Relaxed structures: I23 Bi12SiO20(110) on Fm-3m Na2Te(110)

1 cell of Bi12SiO20(110) on 2 of Na2Te(110), with [1-11] along [1-1-2]; the film is strained by +1.4% and +1.4% in the plane and −0.9% along its normal. The learned potential PET-MAD placed the film on the substrate, for up to three pairs of terminations. DFT then relaxed up to 6 Å on each side of the interface, with the rest of the substrate held and the rest of the film rigid, and the same atoms of each slab alone.

The interface (36 Bi, 32 Na, 60 O, 3 Si and 16 Te atoms), relaxed in r2SCAN+rVV10:
147
Lattice="5.1078 7.2235 0 -5.1078 7.2235 0 0 0 53.76" pbc="T T F"
Te -2.543 3.611 6.818
Te -2.543 10.834 6.818
Na 0.009 1.986 6.88
Na 0.009 5.235 6.885
Na 0.009 9.209 6.88
Na 0.009 12.459 6.885
Te -0.001 0.002 9.258
Na -2.555 5.4 9.322
Na 2.553 5.401 9.322
Te -0.001 7.226 9.258
Na -2.553 9.046 9.325
Na 2.555 9.046 9.325
Na 0 1.806 11.866
Te -2.554 3.612 11.866
Te 2.554 3.612 11.866
Na 0 5.418 11.866
Na 0 9.029 11.866
Na 0 12.641 11.866
Te 0 0 14.42
Na -2.554 5.418 14.42
Na 2.554 5.418 14.42
Te 0 7.223 14.42
Na -2.554 9.029 14.42
Na 2.554 9.029 14.42
Na 0 1.806 16.974
Te -2.554 3.612 16.974
Te 2.554 3.612 16.974
Na 0 5.418 16.974
Na 0 9.029 16.974
Na 0 12.641 16.974
Te 0 0 19.528
Na -2.554 5.418 19.528
Na 2.554 5.418 19.528
Te 0 7.223 19.528
Na -2.554 9.029 19.528
Na 2.554 9.029 19.528
Na -0.275 5.349 21.943
Na -0.194 9.236 21.948
Na 0.241 12.47 22.01
Te 2.463 3.861 22.131
Te 2.627 10.541 22.152
Na 0.275 1.712 22.274
Na 2.449 7.281 22.711
Te -0.33 7.371 24.213
Te -0.11 13.993 24.53
Na -0.046 4.289 25.11
Na -1.47 10.842 25.117
Na -3.31 4.763 26.25
Bi 2.305 6.917 26.187
O 1.967 4.878 26.57
O -0.024 10.467 26.812
O -1.025 5.493 26.92
O -0.269 2.818 26.965
Bi -1.093 7.585 27.291
Bi 0.517 0.868 27.48
O 3.681 7.38 27.883
O 0.9 7.51 27.96
Bi 0.36 4.41 28.147
O -3.888 5.648 28.315
Bi -0.869 11.459 28.368
Bi 2.128 9.443 28.566
O -2.595 10.01 28.645
O -1.807 6.923 29.448
O -1.923 4.219 29.537
O 0.305 1.383 29.611
Si -2.824 5.614 29.557
O 0.318 10.071 29.596
O 2.456 8.5 30.418
Bi -2.917 9.313 30.572
Bi 4.169 7.125 30.666
Bi 0.519 6.846 30.948
O -3.656 5.671 30.974
O 0.993 3.804 31.215
O -1.4 11.186 31.436
Bi 0.551 10.516 31.737
Bi -0.953 3.497 31.93
O -0.213 8.428 32.094
O -0.205 1.023 32.272
O 2.198 6.535 32.31
O -0.739 5.679 32.371
Bi -2.599 6.676 33.05
Bi 2.51 4.663 33.181
O -2.884 4.82 33.941
O -0.739 12.909 33.871
O -0.178 3.136 33.962
O -0.228 10.156 34.159
Bi 4.134 7.853 34.308
Bi 0.543 8.098 34.479
O -1.397 7.387 34.81
O -4.124 7.577 35
O 1.402 5.665 35.296
Bi 0.477 11.735 35.327
Bi -0.922 4.289 35.532
Bi -2.94 9.327 35.608
O 2.508 10.097 35.795
O 0.347 2.824 36.642
Si 2.357 5.68 36.642
O -1.743 11.593 36.613
O 3.26 7.065 36.672
O 0.344 8.536 36.654
O -2.614 8.46 37.482
Bi -0.906 7.085 37.746
Bi 2.192 9.254 37.676
O 1.411 5.621 37.996
Bi -4.62 6.849 37.988
O 0.987 11.022 38.282
O -1.393 3.982 38.472
Bi 0.551 3.293 38.794
Bi -0.953 10.72 38.987
O -0.213 1.205 39.151
O -0.205 8.247 39.33
O -2.91 6.535 39.367
O -0.739 12.903 39.428
Bi 2.508 6.676 40.108
Bi -2.597 4.663 40.238
O -0.739 5.686 40.929
O 2.224 4.82 40.998
O -0.178 10.36 41.019
O -0.228 2.932 41.216
Bi -0.974 7.853 41.366
Bi 0.543 0.875 41.536
O 3.676 7.446 41.835
O 0.968 7.574 42.094
O -3.635 5.585 42.279
Bi 0.527 4.517 42.367
Bi 2.178 9.299 42.623
Bi -0.917 11.51 42.616
O -2.545 10.063 42.883
O 0.366 1.296 43.658
Si -2.832 5.648 43.712
O 0.351 10.102 43.74
O -1.728 4.371 43.775
O -1.95 7.039 43.761
O 2.55 8.663 44.556
Bi -2.945 9.094 44.737
O -3.871 5.513 44.945
Bi 4.171 7.288 45.095
O 0.951 3.759 45.202
Bi 0.326 7.026 45.186
O -1.515 11.325 45.621
Bi -1.114 3.562 45.835
Bi 0.431 10.61 45.823
O -0.39 8.64 46.197
O 2.215 6.619 46.309
O -0.262 1.559 46.356
O -0.251 5.472 46.663
Bi 1.907 4.688 46.942

The strained slab of I23 Bi12SiO20(110) alone (36 Bi, 60 O and 3 Si atoms), relaxed in r2SCAN+rVV10:
99
Lattice="5.1078 7.2235 0 -5.1078 7.2235 0 0 0 33.6" pbc="T T F"
Bi 1.902 6.666 6.521
O -0.249 5.868 6.783
O 2.226 4.734 7.126
O -0.24 9.797 7.112
O -0.434 2.728 7.286
Bi 0.423 0.761 7.634
Bi -1.11 7.789 7.619
O 3.592 7.262 7.834
Bi 0.307 4.342 8.275
O 0.941 7.587 8.261
Bi -0.945 11.288 8.354
O -3.87 5.867 8.485
Bi 2.159 9.494 8.688
O -2.555 9.909 8.886
O -1.926 4.337 9.626
O 0.356 1.26 9.712
Si -2.828 5.714 9.716
O -1.743 7.008 9.674
O 0.375 10.072 9.788
O 2.565 8.536 10.549
Bi 4.169 7.094 10.833
Bi -2.922 9.283 10.819
Bi 0.524 6.849 11.094
O -3.625 5.734 11.151
O 0.984 3.789 11.347
O -1.422 11.143 11.586
Bi 0.555 10.518 11.887
Bi -0.949 3.499 12.08
O -0.209 8.43 12.244
O -0.201 1.025 12.422
O -0.735 5.681 12.521
O 2.201 6.537 12.46
Bi -2.596 6.678 13.2
Bi 2.514 4.665 13.331
O -0.735 12.911 14.021
O -0.174 3.138 14.112
O -2.88 4.822 14.091
O -0.225 10.158 14.309
Bi 4.138 7.855 14.458
Bi 0.547 8.1 14.629
O -1.394 7.389 14.96
O -4.12 7.578 15.15
O 1.406 5.666 15.446
Bi 0.48 11.737 15.477
Bi -0.918 4.291 15.682
Bi -2.936 9.329 15.758
O 2.512 10.098 15.945
O 0.351 2.826 16.792
Si 2.361 5.682 16.792
O 3.264 7.066 16.822
O 0.348 8.537 16.804
O -1.739 11.595 16.763
O -2.61 8.462 17.632
Bi 2.195 9.256 17.826
Bi -0.902 7.087 17.896
O 1.415 5.623 18.146
Bi -4.616 6.851 18.138
O 0.991 11.024 18.431
O -1.39 3.984 18.622
Bi 0.555 3.295 18.944
Bi -0.949 10.722 19.137
O -0.209 1.206 19.301
O -2.906 6.537 19.517
O -0.201 8.248 19.48
O -0.735 12.905 19.578
Bi 2.512 6.678 20.258
Bi -2.594 4.665 20.388
O 2.227 4.822 21.148
O -0.735 5.688 21.079
O -0.174 10.362 21.169
O -0.225 2.934 21.366
Bi -0.97 7.855 21.516
Bi 0.547 0.876 21.686
O 3.68 7.447 21.985
O 0.971 7.576 22.244
O -3.631 5.587 22.43
Bi 0.531 4.519 22.517
Bi 2.181 9.301 22.773
Bi -0.913 11.512 22.766
O -2.541 10.065 23.033
O 0.37 1.297 23.808
O -1.724 4.373 23.925
Si -2.828 5.65 23.862
O -1.946 7.041 23.911
O 0.355 10.104 23.89
O 2.553 8.665 24.706
Bi -2.941 9.096 24.887
O -3.867 5.515 25.095
Bi 4.175 7.29 25.245
Bi 0.33 7.028 25.336
O 0.954 3.761 25.352
O -1.512 11.327 25.772
Bi -1.11 3.564 25.985
Bi 0.435 10.612 25.973
O -0.386 8.642 26.347
O -0.258 1.561 26.506
O 2.218 6.621 26.459
O -0.248 5.474 26.813
Bi 1.911 4.689 27.092
